Relaxed surfaces of ZnIn2Se4 (I-4)

Miller indices refer to the conventional cell with roughly a = 5.7 Å, c = 11.4 Å. A slab's termination, or an adsorbate's site, needn't be the most stable one. Unless it was free, the lattice is the bulk crystal's, which may come from another functional.

A (101) slab (6 In, 12 Se and 3 Zn atoms), relaxed in r2SCAN+rVV10 with the first 7 atoms held:
21
Lattice="5.7024 0 0 -2.8512 6.4339 0 0 0 28.5776" pbc="T T F"
Se -1.623 5.932 12.282
Zn 2.851 3.907 12.957
Se 4.354 2.003 13.385
In 2.851 0.058 14.235
Se 1.623 4.601 14.976
In 0 2.643 15.513
Se 1.349 0.564 16.296
Se 1.261 2.005 7.063
Zn 0.32 0.304 8.329
Se -1.384 4.608 8.256
In 2.773 2.616 8.959
Se 4.358 0.771 9.996
In 0.013 5.124 10.372
Se 1.387 3.102 11.188
Se 4.108 3.386 17.456
Zn 2.827 1.416 18.03
Se 1.353 5.819 18.465
In -0.031 3.804 19.478
In -2.514 6.238 20.138
Se 1.679 1.982 20.193
Se -1.429 4.464 21.525

A (101) slab (6 In, 12 Se and 3 Zn atoms), relaxed in r2SCAN+rVV10 with the first 9 atoms held:
21
Lattice="5.7024 0 0 -2.8512 6.4339 0 0 0 29.2471" pbc="T T F"
Zn 2.851 3.907 11.853
Se 4.354 2.003 12.282
In 2.851 0.058 13.131
Se 1.623 4.601 13.872
In 0 2.643 14.409
Se 1.349 0.564 15.192
Se 4.079 3.405 16.291
Zn 2.851 1.38 16.965
Se 1.502 5.91 17.394
Se -1.44 4.579 7.229
Se 4.561 0.553 8.437
In 3.272 2.674 8.498
In 0.052 5.226 9.198
Se 1.321 3.081 10.14
Se -1.589 5.907 11.197
In 0.021 3.92 18.182
Se 1.666 2.08 19.032
In -0.06 0.191 19.517
Se -1.496 4.475 20.296
Zn 0.047 5.936 21.136
Se 4.576 0.823 21.765

A (110) slab (8 In, 16 Se and 4 Zn atoms), relaxed in r2SCAN+rVV10 with the first 14 atoms held:
28
Lattice="7.0374 0 0 -2.4167 6.6094 0 0 0 28.7325" pbc="T T F"
Se 4.758 4.158 11.202
Zn 0 0 11.396
In 2.31 3.305 11.396
Se 2.349 0.713 11.591
Se 5.683 0.71 13.327
In -1.208 3.305 13.412
Se 1.179 4.333 13.498
Se 2.447 0.853 15.234
In 0 0 15.429
Zn 2.31 3.305 15.429
Se 4.66 4.018 15.623
In 3.519 0 17.445
Se 0.956 4.015 17.359
Se 5.906 1.028 17.53
Se 4.418 4.104 6.543
Se 2.472 0.814 7.178
Zn 2.616 3.217 7.714
In -2.204 6.227 7.741
Se 0.965 4.004 9.23
Se 5.949 1.054 9.402
In 1.158 6.602 9.43
Se 4.728 4.204 19.184
In 2.327 3.331 19.533
Zn 7.001 0.01 19.594
Se 2.331 0.73 19.624
In -0.875 3 20.992
Se 5.699 0.625 21.49
Se 1.173 4.328 21.57

A (103) slab (8 In, 16 Se and 4 Zn atoms), relaxed in r2SCAN+rVV10 with the first 12 atoms held:
28
Lattice="5.7024 0 0 -2.8512 10.3165 0 0 0 26.2656" pbc="T T F"
In 2.851 4.085 10.708
Se -1.228 6.051 11.211
In 2.851 8.061 11.505
Se -1.349 10.172 11.731
Zn 0 1.721 12.302
Se 1.228 3.815 12.72
Se 1.349 7.48 13.546
In 0 9.674 13.896
Se 4.475 1.323 14.399
In 2.851 3.333 14.693
Se -1.349 5.444 14.919
Zn 2.851 7.31 15.49
Se -1.251 6.642 6.978
Se 1.184 0.583 7.062
In 3.23 8.611 7.822
Se 1.522 4.489 8.493
In 0.266 2.262 8.651
Zn -0.072 6.369 9.035
Se 1.263 8.49 9.481
Se 4.136 1.817 10.358
Se -1.637 9.435 15.891
Se 1.331 2.755 16.694
In -0.064 4.959 17.206
Se 1.638 6.95 17.595
In 0.316 9.155 17.581
Zn 3.193 2.695 18.288
Se 4.131 0.631 18.937
Se 4.154 4.632 19.186
